Relaxed structures: amorphous In56Mg21Ge16Zn7 oxide

A learned potential made each cell by melting and quenching, and DFT then relaxed it at 0 K.

A cell of the glass, with its volume free (Ge7In24Mg9O62Zn3), relaxed in r2SCAN+rVV10:
105
Lattice="10.975 0 0 0 10.975 0 0 0 10.975" pbc="T T T"
Ge 1.796 6.948 0.109
Zn 8.337 1.585 0.198
In 4.551 8.182 0.335
O 2.217 8.596 0.523
O 9.822 9.751 0.481
O 8.81 5.518 0.647
O 0.221 6.546 0.646
Mg 10.573 4.622 0.748
O 3.372 6.276 0.709
In 9.416 7.609 0.661
O 6.418 9.204 0.667
O 5.944 2.05 0.837
In 2.265 10.673 0.932
Ge 2.772 3.44 1.035
In 5.413 0.044 1.494
O 2.95 1.772 1.497
O 1.421 4.351 1.518
O 9.236 1.25 1.822
O 4.221 4.16 1.833
Ge 10.101 10.672 2.026
Ge 5.666 3.179 2.147
O 0.814 0.013 2.299
O 8.284 7.46 2.386
O 9.953 4.119 2.639
O 6.838 4.308 2.582
Mg 8.423 5.425 2.631
O 4.843 8.039 2.552
Mg 6.938 8.807 2.614
In 4.047 6.129 2.761
O 6.914 10.814 2.805
O 3.799 10.649 2.912
Zn 9.386 2.478 3.438
O 9.546 9.735 3.421
In 3.063 1.491 3.645
O 5.213 2.283 3.623
In 0.736 4.807 3.589
O 10.945 6.794 3.563
Mg 9.307 7.726 4.046
O 2.493 6.083 4.142
O 2.017 3.157 4.17
O 5.175 5.485 4.412
In 6.852 0.901 4.526
In 4.453 9.228 4.46
O 10.492 1.401 4.637
O 8.371 5.944 4.63
O 6.669 8.727 4.584
O 7.847 2.755 4.733
Mg 6.184 3.842 4.745
O 2.142 9.358 4.965
In 1.064 7.543 5.09
In 6.592 6.781 5.341
In 9.962 10.506 5.364
O 0.013 4.429 5.622
O 5.25 10.94 5.596
O 2.673 1.042 5.781
In 0.83 2.468 5.813
O 10.119 8.412 5.838
In 3.578 5.608 5.902
O 4.573 7.648 6.016
O 8.046 0.037 6.062
In 8.961 4.503 6.094
O 4.55 3.443 6.221
Ge 1.97 10.478 6.34
Zn 6.699 9.58 6.469
O 6.891 4.788 6.583
Mg 4.486 1.458 6.683
O 1.818 6.588 6.818
O 0.391 0.07 6.93
O 7.293 7.662 7.154
O 9.351 2.8 7.453
O 6.292 2.156 7.604
O 1.6 3.284 7.583
Ge 5.65 3.988 7.552
O 2.718 9.694 7.647
O 4.505 5.515 7.795
O 9.663 5.665 7.848
In 9.377 7.799 7.842
In 8.117 1.017 7.922
In 0.717 5.172 8.001
In 5.363 7.536 8.11
Mg 2.1 7.927 8.335
O 5.875 9.683 8.322
O 8.89 9.977 8.413
O 3.91 1.222 8.589
O 0.234 8.373 8.831
Mg 4.023 10.196 8.977
In 2.072 2.117 9.171
Ge 9.704 3.044 9.177
O 3.808 8.193 9.334
O 5.717 4.026 9.374
In 10.769 10.33 9.353
O 2.018 6.176 9.473
O 9.766 1.31 9.579
In 5.512 1.96 9.7
O 0.117 3.868 9.839
Mg 4.02 5.362 9.802
O 8.354 7.574 9.797
In 7.365 9.485 9.819
O 7.151 0.674 9.912
O 1.434 0.404 10.07
O 8.233 3.4 10.075
In 7.449 5.481 10.146
O 5.698 6.578 10.137
O 3.185 3.513 10.301
O 4.144 10.524 10.944

A cell of the glass, with its volume free (Ge7In24Mg9O62Zn3), relaxed in r2SCAN+rVV10:
105
Lattice="11.0457 0 0 0 11.0457 0 0 0 11.0457" pbc="T T T"
In 3.253 6.23 0.036
O 8.258 0.185 0.236
O 2.965 1.593 0.53
In 6.016 4.326 0.627
In 5.903 8.285 0.74
In 1.946 9.143 0.7
O 11.015 1.608 0.753
O 5.353 6.301 0.937
In 4.778 0.78 1.013
O 6.372 2.279 1.054
In 1.782 3.262 1.133
O 7.953 5.03 1.139
In 9.357 3.4 1.279
O 3.581 8.022 1.34
O 0.12 7.43 1.41
O 7.965 8.561 1.453
O 5.945 10.205 1.504
Ge 7.847 10.346 1.718
O 2.552 5.364 1.826
Ge 0.057 0.377 1.987
O 0.091 4.072 2.118
O 9.798 10.22 2.211
O 1.562 10.528 2.257
O 4.939 4.226 2.736
In 9.759 8.126 2.824
In 0.801 5.967 2.865
In 4.36 6.414 2.864
Mg 6.827 2.009 2.984
O 4.805 1.426 3.08
O 2.283 2.65 3.084
O 8.38 3.129 3.063
O 7.635 0.246 3.196
In 7.752 5.26 3.182
Ge 3.951 2.947 3.452
O 6.484 6.981 3.469
O 10.902 1.164 3.555
O 9.606 6.121 3.688
O 0.614 7.857 3.988
Mg 0.576 2.996 4.137
O 8.511 9.004 4.268
Mg 9.348 10.887 4.35
Mg 1.497 0.171 4.423
Ge 6.959 8.278 4.597
O 5.469 9.194 4.554
O 1.178 4.939 4.716
O 3.576 6.932 4.655
In 5.433 0.157 4.77
O 6.976 4.519 4.93
O 6.524 1.894 5.034
Zn 8.272 2.999 5.098
O 3.887 3.229 5.193
O 3.366 10.905 5.22
O 0.015 10.151 5.309
O 10.109 3.337 5.404
In 10.313 5.418 5.621
Ge 0.512 8.504 5.643
Mg 3.747 8.755 5.641
O 1.312 1.771 5.726
In 3.02 5.281 5.801
O 8.828 0.799 6.045
Mg 5.704 3.419 6.07
Zn 6.773 5.879 6.255
O 7.194 7.76 6.257
O 10.453 7.392 6.499
In 3.175 1.529 6.567
O 1.972 8.549 6.605
O 5 5.249 6.691
In 10.607 1.727 6.816
O 5.803 0.222 6.959
Ge 7.347 1.092 7.035
O 8.654 5.383 6.961
O 7.348 2.865 7.281
O 2.046 5.756 7.516
O 4.496 8.672 7.499
O 4.145 2.971 7.815
In 8.718 7.303 7.777
O 10.563 3.344 8.18
O 2.89 0.585 8.382
Mg 2.545 7.651 8.352
O 6.752 6.569 8.54
O 7.98 0.579 8.633
Ge 5.483 7.769 8.625
O 10.933 0.574 8.667
In 8.596 4.15 8.696
In 5.018 4.749 8.686
Mg 4.549 10.408 8.775
In 0.763 4.967 8.876
Zn 1.448 10.498 9.072
O 4.173 6.682 9.219
O 9.127 8.535 9.304
O 9.9 5.828 9.372
In 3.428 2.25 9.65
O 6.681 3.886 9.659
In 9.435 10.501 9.705
Mg 10.891 2.194 9.847
O 5.821 9.003 9.821
O 2.793 9.292 9.758
O 5.172 0.902 9.963
O 1.479 6.733 9.984
O 1.452 3.372 10.093
In 7.129 1.726 10.179
O 9.056 2.803 10.359
In 10.557 7.507 10.479
O 4.092 4.224 10.567
O 0.181 9.627 10.625

A cell of the glass, with its volume free (Ge6In24Mg9O60Zn3), relaxed in r2SCAN+rVV10:
102
Lattice="10.8864 0 0 0 10.8864 0 0 0 10.8864" pbc="T T T"
O 5.204 0.885 0.029
O 2.161 9.968 0.04
O 8.164 0.065 0.119
Zn 0.327 10.535 0.225
O 4.856 7.185 0.411
O 10.806 1.465 0.522
In 3.156 8.334 0.601
O 6.686 5.505 0.888
O 6.985 2.521 1.1
Mg 8.944 1.68 1.207
O 9.189 7.287 1.222
Zn 1.982 1.683 1.292
O 1.655 3.629 1.472
Ge 5.494 1.635 1.617
O 6.697 8.937 1.594
O 9.391 3.636 1.734
O 10.847 9.296 1.693
In 8.79 9.527 1.717
Mg 7.533 4.235 2.122
Ge 0.135 4.017 2.269
O 4.209 2.573 2.393
In 5.982 6.963 2.442
O 0.45 5.741 2.509
O 2.296 0.486 2.635
O 2.915 8.296 2.663
O 8.576 0.689 2.894
O 4.276 5.79 2.902
O 5.659 0.495 2.963
O 7.705 5.926 3.33
In 1.325 9.676 3.276
In 9.684 6.9 3.382
Mg 6.635 9.731 3.435
In 2.304 6.476 3.564
O 0.285 3.045 3.72
O 6.607 3.54 3.809
O 8.56 8.729 3.772
Mg 10.013 1.558 3.909
In 4.48 4.033 3.909
Mg 3.555 0.881 4.029
O 5.652 8.212 4.11
O 0.625 7.809 4.261
In 7.034 1.553 4.356
O 0.001 0.015 4.558
O 2.483 4.662 4.724
Zn 3.951 8.66 4.8
O 2.768 10.115 5.01
In 7.924 4.715 5.137
O 9.846 5.503 5.056
O 8.799 2.42 5.204
O 7.068 10.51 5.255
In 0.562 4.188 5.441
In 9.223 9.87 5.435
O 5.065 1.442 5.515
O 2.463 1.928 5.537
O 3.043 7.145 5.607
Mg 6.67 7.963 5.726
O 4.782 3.978 6.095
In 1.273 0.169 6.23
O 6.865 6.126 6.423
In 1.134 7.78 6.38
Ge 3.82 2.358 6.596
In 3.175 5.346 6.785
O 5.192 8.796 6.846
O 10.814 9.353 6.764
O 8.17 8.645 6.891
In 5.79 10.835 6.932
O 9.114 0.585 7.018
O 1.065 5.775 7.038
Ge 9.07 2.396 7.107
O 10.679 3.231 7.144
O 7.978 3.828 7.108
Mg 6.22 4.48 7.607
O 2.481 8.887 7.827
O 4.08 0.946 7.852
O 3.077 3.445 7.868
In 7.945 6.94 8.037
Ge 4.078 8.196 8.097
O 1.074 0.715 8.184
Mg 10.625 4.995 8.268
O 4.102 6.469 8.367
In 8.918 9.935 8.531
O 6.899 10.828 8.674
O 5.961 2.929 8.787
O 9.113 2.286 9.013
In 2.692 10.694 9.119
O 6.596 5.677 9.221
O 9.533 6.3 9.259
In 0.393 2.22 9.44
In 4.146 2.549 9.559
O 4.448 9.21 9.551
O 0.638 4.226 9.731
O 7.649 8.25 9.696
O 10.447 9.384 9.741
In 7.25 1.729 9.814
O 2.442 1.778 10.283
Ge 5.406 5.707 10.512
In 6.333 9.676 10.5
O 4.156 4.474 10.584
Mg 8.065 6.516 10.726
In 10.71 7.609 10.717
In 2.145 4.925 10.84
O 1.753 6.922 10.817

A cell of the glass, with its volume free (Ge7In22Mg8O58Zn3), relaxed in r2SCAN+rVV10:
98
Lattice="10.8356 0 0 0 10.8356 0 0 0 10.8356" pbc="T T T"
In 8.062 0.204 0.237
O 9.88 7.514 0.218
O 4.27 2.545 0.34
In 10.411 2.92 0.311
O 4.524 5.531 0.503
O 1.588 2.548 0.594
In 2.867 4.234 0.748
O 7.374 4.541 0.695
In 2.958 7.636 0.769
O 1.6 6.032 1.03
O 7.396 7.413 0.99
O 6.069 10.376 1.16
O 9.084 1.681 1.441
O 1.483 9.061 1.463
O 9.288 9.778 1.506
O 3.319 0.303 1.616
Zn 4.937 1.298 1.838
Ge 8.808 8.122 1.843
In 5.753 6.435 1.89
In 8.152 3.451 2.334
O 4.33 7.978 2.334
O 10.332 3.905 2.361
O 6.362 2.323 2.481
Ge 2.081 10.323 2.524
O 0.748 0.616 2.811
O 2.288 4.195 2.83
Mg 9.614 0.217 2.919
In 0.596 5.717 2.881
O 9.874 7.14 2.865
Mg 5.73 9.299 3.022
O 7.211 5.671 3.284
O 7.636 8.599 3.319
In 1.113 2.565 3.354
O 4.651 5.807 3.864
O 2.519 9.427 3.979
Mg 3.514 7.502 4.12
O 5.288 0.077 4.237
O 8.251 0.671 4.339
Zn 8.565 6.82 4.26
O 7.932 3.559 4.451
In 6.5 1.792 4.601
Ge 6.14 5.08 4.573
O 1.904 6.286 4.587
O 10.178 9.918 4.583
In 3.248 4.35 4.73
O 5.294 3.548 4.843
O 2.552 2.387 4.892
O 10.483 2.58 4.93
O 5.04 8.382 4.883
O 10.094 5.449 4.951
In 8.171 9.579 5.28
Ge 9.409 3.867 5.358
In 1.12 9.559 5.498
Mg 9.921 0.864 5.561
Ge 4.894 9.904 5.665
O 8.564 7.686 5.97
O 6.548 5.467 6.218
In 0.724 6.314 6.419
O 0.828 0.513 6.534
Mg 2.603 1.347 6.524
O 3.502 10.381 6.627
O 6.119 1.896 6.709
O 6.421 9.828 6.656
O 3.752 4.589 6.815
O 1.536 8.17 6.899
Mg 5.604 3.767 6.974
O 8.884 4.004 7.025
O 8.898 0.232 7.075
O 1.075 4.332 7.169
In 8.29 6.112 7.248
In 7.092 0.671 7.994
Ge 2.594 4.004 8.001
O 4.465 7.747 7.954
Zn 6.322 8.37 8.026
O 10.251 6.249 8.102
O 2.822 2.28 8.284
In 10.607 0.562 8.354
Mg 10.312 4.149 8.364
In 2.846 9.062 8.383
O 5.626 4.311 8.828
O 7.135 6.744 8.869
O 10.501 2.409 9.145
In 4.782 6.139 9.219
O 2.627 5.018 9.449
O 6.795 9.772 9.409
O 1.484 10.582 9.385
O 4.121 10.52 9.632
O 7.173 1.649 9.85
O 1.773 7.888 9.832
O 9.559 10.378 9.792
Mg 0.555 6.302 10.083
In 2.781 1.231 10.255
O 10.045 4.803 10.261
In 6.08 3.277 10.504
In 8.388 6.107 10.46
Ge 5.39 9.672 10.492
O 4.824 8.019 10.596
In 0.201 9.247 10.636

A cell of the glass, with its volume free (Ge6In24Mg9O60Zn3), relaxed in r2SCAN+rVV10:
102
Lattice="10.898 0 0 0 10.898 0 0 0 10.898" pbc="T T T"
Mg 3.109 1.703 0.058
In 3.001 9.805 0.178
O 6.17 7.065 0.303
In 1.707 4.591 0.509
O 7.023 10.602 0.585
O 0.283 6.29 0.705
O 8.389 5.09 0.864
O 1.504 8.538 0.892
Ge 5.791 3.262 1.146
In 4.346 6.686 1.149
O 8.505 8.135 1.129
O 4.615 1.988 1.374
O 4.304 8.813 1.385
O 2.394 0.477 1.5
In 8.65 0.957 1.627
In 10.444 8.236 1.557
O 10.413 10.44 1.625
O 5.12 4.752 1.809
Mg 7.414 6.634 1.813
Zn 6.163 9.34 1.757
O 7.219 2.792 2.17
O 9.804 2.679 2.296
O 2.249 3.819 2.334
Ge 8.732 4.099 2.288
Zn 1.983 7.813 2.638
Mg 1.04 10.785 2.918
O 3.431 6.7 3.034
In 3.604 1.288 3.063
O 10.236 5.035 3.087
O 6.134 7.817 3.057
O 7.987 10.844 3.344
O 7.66 5.051 3.414
In 0.653 3.33 3.583
O 0.265 7.644 3.639
O 5.099 10.662 3.566
In 3.643 4.734 3.738
O 2.407 9.39 3.762
O 1.723 1.461 3.996
O 8.614 7.447 3.98
In 4.341 8.58 3.982
Ge 10.012 6.381 4.191
Ge 6.599 0.215 4.397
O 4.365 2.803 4.359
In 6.552 3.643 4.58
Mg 6.824 6.711 4.594
O 10.793 10.37 4.57
O 5.33 5.366 4.849
In 9.016 9.399 4.768
O 1.881 4.9 4.945
O 10.412 2.664 5.124
Mg 1.174 8.907 5.211
O 6.515 1.675 5.302
O 7.075 9.813 5.486
O 10.061 5.825 5.84
In 0.689 1.077 5.872
O 4.397 8.2 6.013
O 7.668 4.087 6.271
In 4.448 2.003 6.388
O 1.491 7.402 6.524
Ge 1.712 5.614 6.555
O 6.851 7.068 6.574
O 9.588 8.608 6.635
In 9.715 3.791 6.683
Mg 5.214 5.734 6.757
O 1.368 10.151 6.817
O 4.64 0.044 7.093
O 2.384 1.853 7.116
In 5.972 9.187 7.131
O 4.964 3.662 7.432
In 8.784 6.786 7.358
O 0.766 4.477 7.51
O 3.269 5.794 7.464
O 10.396 1.857 7.641
Mg 3.282 7.8 7.61
In 0.269 8.786 8.013
O 7.194 1.75 8.241
In 2.827 10.888 8.179
In 6.932 3.764 8.313
O 8.81 4.839 8.438
In 8.939 0.728 8.563
O 7.221 10.106 8.689
In 1.166 2.76 8.766
O 5.728 5.497 8.831
O 5.018 8.138 8.753
Mg 3.91 4.644 8.991
O 10.724 7.004 9.001
O 2.294 8.83 9.098
O 7.908 7.369 9.24
O 10.036 9.919 9.397
Ge 6.191 7.044 9.457
O 1.564 0.849 9.769
In 6.136 0.801 9.798
O 4.14 0.297 9.926
O 2.864 3.36 9.989
In 9.798 5.428 10.193
Mg 1.445 7.271 10.227
O 6.143 2.997 10.346
O 0.153 3.761 10.325
In 8.252 9.193 10.276
O 3.033 6.065 10.54
O 9.198 1.286 10.568
Zn 0.033 0.31 10.764

A cell of the glass, with its volume free (Ge7In22Mg8O58Zn3), relaxed in r2SCAN+rVV10:
98
Lattice="10.764 0 0 0 10.764 0 0 0 10.764" pbc="T T T"
O 5.5 5.969 0.078
O 10.697 2.439 0.218
In 1.443 8.304 0.237
O 0.56 10.264 0.252
In 9.605 0.626 0.365
In 1.71 5.294 0.436
O 8.561 5.592 0.582
O 7.651 0.389 0.744
Zn 3.557 2.749 0.736
In 6.813 4.549 0.888
O 5.038 8.85 0.946
In 3.627 10.56 0.896
Ge 5.234 7.14 1.327
O 5.444 3.036 1.441
O 0.565 6.776 1.39
O 9.228 9.055 1.733
In 7.061 9.529 1.847
O 2.22 4.001 1.939
In 9.242 7.004 1.853
O 2.602 1.359 2.015
O 2.255 9.225 1.987
O 5.428 0.368 2.28
In 0.692 2.543 2.283
O 6.719 7.457 2.333
Mg 0.291 9.907 2.424
O 10.081 0.917 2.549
O 4.015 6.512 2.457
O 7.691 2.47 2.774
Ge 5.829 1.995 2.904
O 7.215 5.05 2.954
O 10.119 4.081 3.245
Mg 3.564 4.63 3.355
In 3.311 8.333 3.51
Ge 8.405 3.944 3.598
O 4.493 2.846 3.758
In 8.434 0.823 3.932
O 9.565 6.906 3.892
O 7.54 9.672 3.986
In 3.122 1.326 4.175
In 6.317 6.431 4.323
In 0.499 5.829 4.404
O 0.442 9.84 4.398
O 3.659 10.186 4.485
O 1.154 1.898 4.628
O 2.113 4.621 4.65
O 6.346 1.331 4.664
O 1.985 7.341 4.736
O 4.939 7.959 4.862
O 4.882 5.072 4.973
In 8.732 8.336 5.194
In 5.638 10.031 5.183
O 8.027 3.837 5.276
Ge 0.397 0.508 5.453
O 9.465 0.883 5.72
Mg 5.235 3.191 5.666
Mg 1.354 8.777 5.95
In 3.569 6.303 6.046
O 7.406 6.985 5.953
O 3.556 2.217 6.195
Mg 1.924 3.393 6.158
O 10.603 5.814 6.469
O 10.154 8.643 6.626
O 7.356 9.854 6.692
In 9.441 4.123 6.763
O 1.343 10.608 6.777
O 0.332 2.966 7.233
O 2.546 7.808 7.258
O 4.734 10.419 7.257
O 2.58 4.879 7.368
Mg 8.487 0.692 7.453
O 8.358 2.573 7.698
O 5.447 3.277 7.807
Mg 6.841 6.837 7.847
O 4.9 6.288 7.866
In 4.003 1.473 8.131
In 1.201 6.326 8.055
Ge 6.244 9.993 8.092
O 7.822 5.06 8.233
Ge 9.663 8.708 8.317
Ge 7.087 3.452 8.47
Zn 4.04 4.761 8.714
O 9.662 10.45 8.739
O 6.886 0.667 8.787
O 8.522 7.539 8.822
O 2.114 1.475 8.944
In 3.952 7.96 8.859
O 5.983 8.487 8.893
In 1.198 10.451 8.908
O 0.439 8.196 9.041
In 0.91 3.097 9.222
O 0.217 5.131 9.516
Mg 9.12 5.803 9.564
O 2.916 9.528 9.846
O 2.888 3.889 10.026
O 2.61 6.776 10.031
O 7.161 3.137 10.172
O 4.439 1.241 10.28
Zn 6.321 1.388 10.601
